Relaxed structures: I-42m Ag2BaGeS4(110) on Pnma BaCu2Se2(001)

2 cells of Ag2BaGeS4(110) on 2 of BaCu2Se2(001), with [001] along [010]; the film is strained by +4.4% and −1.3% in the plane and −0.9% along its normal. The learned potential PET-MAD placed the film on the substrate, for up to three pairs of terminations. DFT then relaxed up to 6 Å on each side of the interface, with the rest of the substrate held and the rest of the film rigid, and the same atoms of each slab alone.

The interface (20 Ag, 30 Ba, 40 Cu, 10 Ge, 40 S and 40 Se atoms), relaxed in r2SCAN+rVV10:
180
Lattice="8.3507 0 0 0 9.5107 0 0 0 64" pbc="T T F"
Se 3.129 9.407 6.971
Se 7.304 9.407 6.971
Ba 1.041 2.257 7.197
Ba 5.216 2.257 7.197
Ba 1.041 7.338 8.467
Ba 5.216 7.338 8.467
Se 3.132 4.642 8.553
Se 7.308 4.642 8.553
Cu 3.133 0.481 9.305
Cu 7.309 0.481 9.305
Cu 1.044 4.056 9.962
Cu 5.219 4.056 9.962
Se 1.045 1.542 10.122
Se 5.22 1.542 10.122
Cu 3.132 5.466 10.907
Cu 7.308 5.466 10.907
Se 3.132 7.985 10.862
Se 7.307 7.985 10.862
Cu 1.047 8.923 11.701
Cu 5.222 8.923 11.701
Se 1.044 4.961 12.282
Se 5.219 4.961 12.282
Ba 3.131 2.296 12.367
Ba 7.307 2.296 12.367
Ba 3.131 7.051 13.93
Ba 7.307 7.051 13.93
Se 1.044 0.206 14.014
Se 5.219 0.206 14.014
Cu 1.044 4.232 14.639
Cu 5.219 4.232 14.639
Cu 3.131 0.739 15.37
Cu 7.307 0.739 15.37
Se 3.131 3.241 15.416
Se 7.307 3.241 15.416
Se 1.044 6.269 16.256
Se 5.219 6.269 16.256
Cu 1.044 8.771 16.302
Cu 5.219 8.771 16.302
Cu 3.131 5.279 17.033
Cu 7.307 5.279 17.033
Ba 1.044 2.459 17.743
Ba 5.219 2.459 17.743
Se 3.131 9.305 17.658
Se 7.307 9.305 17.658
Ba 1.044 7.215 19.306
Ba 5.219 7.215 19.306
Se 3.131 4.549 19.39
Se 7.307 4.549 19.39
Cu 3.131 0.523 20.015
Cu 7.307 0.523 20.015
Cu 1.044 4.016 20.746
Cu 5.219 4.016 20.746
Se 1.044 1.514 20.792
Se 5.219 1.514 20.792
Se 3.131 7.997 21.632
Se 7.307 7.997 21.632
Cu 3.131 5.495 21.678
Cu 7.307 5.495 21.678
Cu 1.044 8.987 22.409
Cu 5.219 8.987 22.409
Se 1.044 4.961 23.034
Se 5.219 4.961 23.034
Ba 3.131 2.296 23.118
Ba 7.307 2.296 23.118
Ba 3.131 7.051 24.681
Ba 7.307 7.051 24.681
Se 1.044 0.206 24.766
Se 5.219 0.206 24.766
Cu 1.044 4.232 25.391
Cu 5.219 4.232 25.391
Cu 3.131 0.739 26.122
Cu 7.307 0.739 26.122
Se 3.131 3.241 26.168
Se 7.307 3.241 26.168
Se 1.044 6.269 27.008
Se 5.219 6.269 27.008
Cu 1.044 8.771 27.054
Cu 5.219 8.771 27.054
Cu 3.131 5.279 27.785
Cu 7.307 5.279 27.785
Se 3.136 9.325 28.407
Se 7.322 9.268 28.421
Ba 1.079 2.535 28.49
Ba 5.193 2.464 28.478
Se 7.329 4.589 30.006
Ba 5.218 7.241 30.002
Se 3.208 4.57 30.156
Ba 1.108 7.118 30.283
Cu 7.154 0.77 30.527
Cu 5.394 4.045 31.327
Se 1.149 1.125 31.391
Se 5.396 1.665 31.871
Cu 0.054 3.256 31.868
Cu 3.376 0.446 32.047
Cu 3.533 5.299 32.405
Se 3.465 7.697 32.827
Cu 7.631 0.93 32.902
Se 8.053 5.14 33.281
Ag 5.826 6.448 33.361
Cu 6.474 3.219 33.541
Ag 1.687 2.058 33.751
Cu 1.873 6.242 34.128
S 2.958 4.199 34.267
S 7.053 8.841 34.307
S 5.784 2.509 35.671
Ba 4.263 9.027 35.918
Ge 4.402 4.206 35.999
Ge 0.06 8.888 36.046
S 1.381 1.187 36.058
S 5.553 6.077 36.067
S 1.457 7.15 36.154
Ba 0.174 4.227 36.291
S 3.153 4.044 37.842
S 7.147 8.97 37.877
Ag 6.61 1.836 38.366
Ag 6.078 6.609 38.434
Ag 2.215 1.727 38.46
Ag 2.408 6.431 38.475
S 3.04 8.874 38.996
S 7.095 4.181 39.073
S 5.577 1.187 40.831
S 1.377 2.323 40.831
Ge 0.108 4.142 40.831
Ba 4.28 4.135 40.831
S 1.402 5.942 40.831
S 5.553 7.078 40.831
Ba 0.104 8.89 40.831
Ge 4.284 8.897 40.831
S 7.178 4.152 42.642
S 3.003 8.908 42.642
Ag 2.199 1.774 43.217
Ag 6.373 1.772 43.22
Ag 2.198 6.527 43.22
Ag 6.374 6.529 43.217
S 3.005 4.152 43.791
S 7.18 8.908 43.791
S 1.402 1.187 45.604
S 5.553 2.323 45.604
Ba 0.104 4.135 45.604
Ge 4.284 4.142 45.604
S 5.577 5.942 45.604
S 1.377 7.078 45.604
Ge 0.108 8.897 45.604
Ba 4.28 8.89 45.604
S 3.003 4.152 47.415
S 7.178 8.908 47.415
Ag 2.198 1.772 47.992
Ag 6.374 1.774 47.989
Ag 2.199 6.529 47.989
Ag 6.373 6.527 47.992
S 7.18 4.152 48.564
S 3.005 8.908 48.564
S 5.577 1.187 50.376
S 1.377 2.323 50.377
Ge 0.108 4.142 50.377
Ba 4.28 4.135 50.376
S 1.402 5.942 50.376
S 5.553 7.078 50.377
Ba 0.104 8.89 50.376
Ge 4.284 8.897 50.377
S 7.16 4.106 52.165
S 2.985 8.861 52.165
Ag 2.557 1.775 52.671
Ag 6.732 6.531 52.671
Ag 5.93 1.775 52.828
Ag 1.755 6.531 52.828
S 2.959 4.138 53.374
S 7.135 8.893 53.374
S 1.421 1.062 54.987
Ba 0.104 4.079 55.043
S 5.597 5.817 54.987
Ba 4.28 8.835 55.043
S 5.517 2.288 55.246
Ge 4.216 4.084 55.234
S 1.342 7.044 55.246
Ge 0.041 8.84 55.234
Ag 2.347 2.135 56.871
Ag 6.522 6.89 56.871
S 3.053 4.378 57.084
S 7.229 9.134 57.084

The strained slab of I-42m Ag2BaGeS4(110) alone (20 Ag, 10 Ba, 10 Ge and 40 S atoms), relaxed in r2SCAN+rVV10:
80
Lattice="8.3507 0 0 0 9.5107 0 0 0 36" pbc="T T F"
S 3.08 4.451 6.519
S 7.256 9.206 6.52
Ag 2.37 2.207 6.72
Ag 6.546 6.963 6.72
S 5.544 2.359 8.363
Ge 4.244 4.155 8.37
S 1.368 7.115 8.363
Ge 0.069 8.911 8.37
S 1.454 1.133 8.607
Ba 0.13 4.14 8.564
S 5.628 5.888 8.607
Ba 4.305 8.895 8.564
S 2.984 4.21 10.231
S 7.16 8.966 10.231
Ag 5.932 1.854 10.781
Ag 1.756 6.609 10.781
Ag 2.602 1.851 10.93
Ag 6.777 6.607 10.93
S 7.18 4.183 11.439
S 3.005 8.938 11.44
S 5.598 1.262 13.227
S 1.399 2.398 13.228
Ge 0.13 4.218 13.228
Ba 4.301 4.211 13.227
S 1.423 6.018 13.227
S 5.574 7.154 13.228
Ba 0.126 8.966 13.227
Ge 4.305 8.973 13.228
S 7.2 4.228 15.039
S 3.025 8.983 15.039
Ag 2.22 1.85 15.613
Ag 6.394 1.848 15.616
Ag 2.219 6.603 15.616
Ag 6.396 6.605 15.613
S 3.026 4.228 16.188
S 7.202 8.983 16.188
S 1.423 1.262 18
S 5.574 2.398 18.001
Ba 0.126 4.211 18
Ge 4.305 4.218 18
S 5.598 6.018 18
S 1.399 7.154 18.001
Ge 0.13 8.973 18
Ba 4.301 8.966 18
S 3.025 4.228 19.812
S 7.2 8.983 19.812
Ag 2.219 1.848 20.389
Ag 6.396 1.85 20.386
Ag 2.22 6.605 20.386
Ag 6.394 6.603 20.389
S 7.202 4.228 20.96
S 3.026 8.983 20.96
S 5.598 1.262 22.773
S 1.399 2.398 22.774
Ge 0.13 4.218 22.773
Ba 4.301 4.211 22.773
S 1.423 6.018 22.773
S 5.574 7.154 22.774
Ba 0.126 8.966 22.773
Ge 4.305 8.973 22.773
S 7.182 4.182 24.561
S 3.007 8.937 24.561
Ag 2.578 1.851 25.067
Ag 6.754 6.606 25.067
Ag 5.952 1.851 25.225
Ag 1.776 6.607 25.225
S 2.981 4.213 25.77
S 7.156 8.969 25.77
S 1.443 1.138 27.384
Ba 0.126 4.155 27.439
S 5.618 5.893 27.384
Ba 4.301 8.91 27.439
S 5.538 2.364 27.643
Ge 4.238 4.16 27.63
S 1.363 7.12 27.643
Ge 0.063 8.915 27.63
Ag 2.369 2.211 29.267
Ag 6.544 6.966 29.267
S 3.075 4.454 29.481
S 7.25 9.209 29.481

The interface (20 Ag, 30 Ba, 40 Cu, 10 Ge, 40 S and 40 Se atoms), relaxed in r2SCAN+rVV10:
180
Lattice="8.3507 0 0 0 9.5107 0 0 0 64" pbc="T T F"
Se 1.049 6.055 6.78
Se 5.224 6.055 6.78
Cu 1.041 8.428 7.274
Cu 5.216 8.428 7.274
Cu 3.136 5.602 7.747
Cu 7.311 5.602 7.747
Se 3.13 9.509 8.03
Se 7.306 9.509 8.03
Ba 1.042 2.58 8.281
Ba 5.218 2.58 8.281
Se 3.135 4.534 9.973
Se 7.31 4.534 9.973
Ba 1.044 7.178 9.955
Ba 5.22 7.178 9.955
Cu 3.132 0.508 10.421
Cu 7.307 0.508 10.421
Se 1.044 1.477 11.298
Se 5.219 1.477 11.298
Cu 1.047 3.968 11.308
Cu 5.222 3.968 11.308
Cu 3.131 5.495 12.221
Cu 7.307 5.495 12.221
Se 3.131 7.997 12.176
Se 7.307 7.997 12.176
Cu 1.044 8.987 12.953
Cu 5.219 8.987 12.953
Se 1.044 4.961 13.577
Se 5.219 4.961 13.577
Ba 3.131 2.296 13.662
Ba 7.307 2.296 13.662
Ba 3.131 7.051 15.225
Ba 7.307 7.051 15.225
Se 1.044 0.206 15.309
Se 5.219 0.206 15.309
Cu 1.044 4.232 15.934
Cu 5.219 4.232 15.934
Cu 3.131 0.739 16.665
Cu 7.307 0.739 16.665
Se 3.131 3.241 16.711
Se 7.307 3.241 16.711
Se 1.044 6.269 17.551
Se 5.219 6.269 17.551
Cu 1.044 8.771 17.597
Cu 5.219 8.771 17.597
Cu 3.131 5.279 18.328
Cu 7.307 5.279 18.328
Ba 1.044 2.459 19.038
Ba 5.219 2.459 19.038
Se 3.131 9.305 18.953
Se 7.307 9.305 18.953
Ba 1.044 7.215 20.601
Ba 5.219 7.215 20.601
Se 3.131 4.549 20.685
Se 7.307 4.549 20.685
Cu 3.131 0.523 21.31
Cu 7.307 0.523 21.31
Cu 1.044 4.016 22.041
Cu 5.219 4.016 22.041
Se 1.044 1.514 22.087
Se 5.219 1.514 22.087
Se 3.131 7.997 22.927
Se 7.307 7.997 22.927
Cu 3.131 5.495 22.973
Cu 7.307 5.495 22.973
Cu 1.044 8.987 23.704
Cu 5.219 8.987 23.704
Se 1.044 4.961 24.329
Se 5.219 4.961 24.329
Ba 3.131 2.296 24.413
Ba 7.307 2.296 24.413
Ba 3.131 7.051 25.976
Ba 7.307 7.051 25.976
Se 1.044 0.206 26.061
Se 5.219 0.206 26.061
Cu 1.044 4.232 26.686
Cu 5.219 4.232 26.686
Cu 3.131 0.739 27.417
Cu 7.307 0.739 27.417
Se 3.131 3.241 27.462
Se 7.307 3.241 27.462
Se 1.034 6.273 28.341
Se 5.208 6.269 28.28
Cu 1.004 8.758 28.328
Cu 5.271 8.776 28.321
Cu 3.122 5.267 29.106
Cu 7.293 5.292 29.067
Ba 1.03 2.413 29.728
Se 3.113 9.308 29.676
Se 7.324 9.337 29.656
Ba 5.234 2.412 29.903
Ba 5.235 7.269 31.248
Ba 1.038 7.422 31.43
Se 7.279 4.673 31.491
Se 3.138 4.794 31.456
Cu 3.046 0.724 31.925
Cu 1.092 4.007 32.393
Se 5.383 0.478 32.712
Cu 5.282 4.242 32.733
Se 1.083 1.704 32.937
Ag 7.505 5.575 33.934
Cu 7.484 0.692 34.018
Ag 3.528 1.102 34.395
S 8.274 8.039 34.358
S 4.218 3.621 34.542
S 2.616 6.259 36.035
S 6.886 1.501 36.11
Ba 1.365 3.252 36.145
Ge 5.602 3.33 36.221
Ge 1.274 7.992 36.192
Ba 5.463 8.089 36.196
S 6.952 5.093 36.281
S 2.523 0.306 36.441
S 4.316 3.286 38.03
S 8.32 8.027 37.987
Ag 7.434 0.934 38.538
Ag 3.139 5.679 38.459
Ag 3.761 0.927 38.673
Ag 7.994 5.652 38.674
S 0.145 3.259 39.147
S 4.291 8.016 39.161
S 6.878 0.336 40.965
S 2.678 1.472 40.965
Ge 1.409 3.291 40.965
Ba 5.58 3.284 40.965
S 2.702 5.091 40.965
S 6.853 6.227 40.965
Ba 1.405 8.039 40.965
Ge 5.585 8.046 40.965
S 0.129 3.301 42.776
S 4.304 8.057 42.776
Ag 3.5 0.923 43.35
Ag 7.674 0.921 43.353
Ag 3.498 5.676 43.353
Ag 7.675 5.678 43.35
S 4.306 3.301 43.925
S 0.131 8.057 43.925
S 2.702 0.336 45.737
S 6.853 1.472 45.738
Ba 1.405 3.284 45.737
Ge 5.585 3.291 45.737
S 6.878 5.091 45.737
S 2.678 6.227 45.738
Ge 1.409 8.046 45.737
Ba 5.58 8.039 45.737
S 4.304 3.301 47.549
S 0.129 8.057 47.549
Ag 3.498 0.921 48.126
Ag 7.675 0.923 48.123
Ag 3.5 5.678 48.123
Ag 7.674 5.676 48.126
S 0.131 3.301 48.698
S 4.306 8.057 48.698
S 6.878 0.336 50.51
S 2.678 1.472 50.511
Ge 1.409 3.291 50.51
Ba 5.58 3.284 50.51
S 2.702 5.091 50.51
S 6.853 6.227 50.511
Ba 1.405 8.039 50.51
Ge 5.585 8.046 50.51
S 0.111 3.255 52.299
S 4.286 8.01 52.299
Ag 3.858 0.924 52.804
Ag 8.033 5.679 52.804
Ag 7.231 0.924 52.962
Ag 3.056 5.68 52.962
S 4.26 3.286 53.508
S 0.085 8.042 53.508
S 2.722 0.211 55.121
S 6.897 4.966 55.121
Ba 1.405 3.228 55.176
Ba 5.58 7.983 55.176
S 6.818 1.437 55.38
Ge 5.517 3.233 55.367
S 2.643 6.193 55.38
Ge 1.342 7.989 55.367
Ag 3.648 1.284 57.004
Ag 7.823 6.039 57.004
S 4.354 3.527 57.218
S 0.179 8.283 57.218

The interface (20 Ag, 30 Ba, 40 Cu, 10 Ge, 40 S and 40 Se atoms), relaxed in r2SCAN+rVV10:
180
Lattice="8.3507 0 0 0 9.5107 0 0 0 64" pbc="T T F"
Se 3.151 3.125 6.614
Se 7.327 3.125 6.614
Cu 1.068 4.254 6.8
Cu 5.243 4.254 6.8
Cu 3.134 1.033 7.439
Cu 7.309 1.033 7.439
Se 1.038 6.386 7.799
Se 5.213 6.386 7.799
Cu 1.047 8.759 8.23
Cu 5.222 8.759 8.23
Cu 3.126 5.445 8.487
Cu 7.301 5.445 8.487
Se 3.133 9.28 9.32
Se 7.308 9.28 9.32
Ba 1.046 2.587 9.424
Ba 5.222 2.587 9.424
Se 3.132 4.588 10.984
Se 7.308 4.588 10.984
Ba 1.043 7.135 10.973
Ba 5.219 7.135 10.973
Cu 3.131 0.523 11.642
Cu 7.307 0.523 11.642
Se 1.044 1.514 12.419
Se 5.219 1.514 12.419
Cu 1.044 4.016 12.373
Cu 5.219 4.016 12.373
Cu 3.131 5.495 13.305
Cu 7.307 5.495 13.305
Se 3.131 7.997 13.259
Se 7.307 7.997 13.259
Cu 1.044 8.987 14.036
Cu 5.219 8.987 14.036
Ba 3.131 2.296 14.745
Ba 7.307 2.296 14.745
Se 1.044 4.961 14.661
Se 5.219 4.961 14.661
Ba 3.131 7.051 16.308
Ba 7.307 7.051 16.308
Se 1.044 0.206 16.393
Se 5.219 0.206 16.393
Cu 1.044 4.232 17.018
Cu 5.219 4.232 17.018
Cu 3.131 0.739 17.749
Cu 7.307 0.739 17.749
Se 3.131 3.241 17.795
Se 7.307 3.241 17.795
Se 1.044 6.269 18.635
Se 5.219 6.269 18.635
Cu 1.044 8.771 18.681
Cu 5.219 8.771 18.681
Cu 3.131 5.279 19.412
Cu 7.307 5.279 19.412
Se 3.131 9.305 20.037
Se 7.307 9.305 20.037
Ba 1.044 2.459 20.121
Ba 5.219 2.459 20.121
Ba 1.044 7.215 21.684
Ba 5.219 7.215 21.684
Se 3.131 4.549 21.769
Se 7.307 4.549 21.769
Cu 3.131 0.523 22.393
Cu 7.307 0.523 22.393
Cu 1.044 4.016 23.125
Cu 5.219 4.016 23.125
Se 1.044 1.514 23.17
Se 5.219 1.514 23.17
Se 3.131 7.997 24.011
Se 7.307 7.997 24.011
Cu 3.131 5.495 24.057
Cu 7.307 5.495 24.057
Cu 1.044 8.987 24.788
Cu 5.219 8.987 24.788
Se 1.044 4.961 25.413
Se 5.219 4.961 25.413
Ba 3.131 2.296 25.497
Ba 7.307 2.296 25.497
Ba 3.162 7.06 27.04
Se 1.027 0.234 27.137
Ba 7.274 7.062 27.063
Se 5.231 0.199 27.17
Cu 1.051 4.197 27.743
Cu 5.202 4.268 27.798
Cu 3.195 0.725 28.544
Cu 7.296 0.787 28.492
Se 3.133 3.212 28.521
Se 7.299 3.274 28.547
Se 1.052 6.296 29.26
Cu 1.221 8.812 29.356
Se 5.185 6.302 29.46
Cu 5.113 8.771 29.535
Cu 3.083 5.242 30.128
Cu 7.322 5.353 30.189
Se 7.289 9.252 30.756
Ba 1.022 2.562 30.888
Ba 5.242 2.605 30.938
Se 3.126 9.424 30.893
Ba 1.003 7.224 32.166
Se 3.131 4.379 32.377
Se 7.316 4.787 32.514
Ba 4.937 6.932 32.771
Ag 7.086 0.689 33.053
Ag 1.163 4.421 34.108
S 6.265 2.099 34.725
S 2.221 6.932 34.8
S 5.067 8.459 36.108
S 0.652 0.148 36.19
S 4.9 4.923 36.243
Ba 3.563 1.909 36.385
Ge 7.71 1.922 36.399
S 0.742 3.688 36.423
Ge 3.689 6.755 36.439
Ba 7.817 6.642 36.544
S 6.467 1.97 38.235
S 2.42 6.802 38.259
Ag 5.817 9.072 38.634
Ag 1.317 9.176 38.631
Ag 5.423 4.374 38.663
Ag 1.73 4.408 38.768
S 2.328 1.989 39.314
S 6.465 6.732 39.346
S 4.887 0.181 41.127
Ge 3.618 2 41.126
Ba 7.79 1.993 41.126
S 4.912 3.8 41.126
S 0.712 4.936 41.127
Ba 3.614 6.749 41.126
Ge 7.794 6.755 41.126
S 0.736 8.555 41.126
S 2.338 2.01 42.938
S 6.513 6.766 42.938
Ag 1.533 4.388 43.512
Ag 5.708 4.386 43.515
Ag 1.532 9.141 43.515
Ag 5.709 9.143 43.512
S 6.515 2.011 44.086
S 2.34 6.766 44.086
S 0.712 0.181 45.899
Ba 3.614 1.993 45.899
Ge 7.794 2 45.899
S 0.736 3.8 45.899
S 4.887 4.936 45.899
Ba 7.79 6.749 45.899
Ge 3.618 6.755 45.899
S 4.912 8.555 45.899
S 6.513 2.01 47.71
S 2.338 6.766 47.71
Ag 1.532 4.386 48.288
Ag 5.709 4.388 48.285
Ag 1.533 9.143 48.285
Ag 5.708 9.141 48.288
S 2.34 2.011 48.859
S 6.515 6.766 48.859
S 4.887 0.181 50.672
Ge 3.618 2 50.672
Ba 7.79 1.993 50.672
S 4.912 3.8 50.672
S 0.712 4.936 50.672
Ba 3.614 6.749 50.672
Ge 7.794 6.755 50.672
S 0.736 8.555 50.672
S 2.32 1.964 52.46
S 6.495 6.72 52.46
Ag 1.892 4.389 52.966
Ag 6.067 9.144 52.966
Ag 5.265 4.389 53.123
Ag 1.09 9.144 53.123
S 6.469 1.996 53.669
S 2.294 6.751 53.669
Ba 3.614 1.937 55.338
S 0.756 3.675 55.282
Ba 7.79 6.693 55.338
S 4.931 8.431 55.282
S 0.676 0.147 55.542
Ge 7.726 1.943 55.529
S 4.852 4.902 55.542
Ge 3.551 6.698 55.529
Ag 1.682 4.748 57.166
Ag 5.857 9.504 57.166
S 6.563 2.236 57.379
S 2.388 6.992 57.379
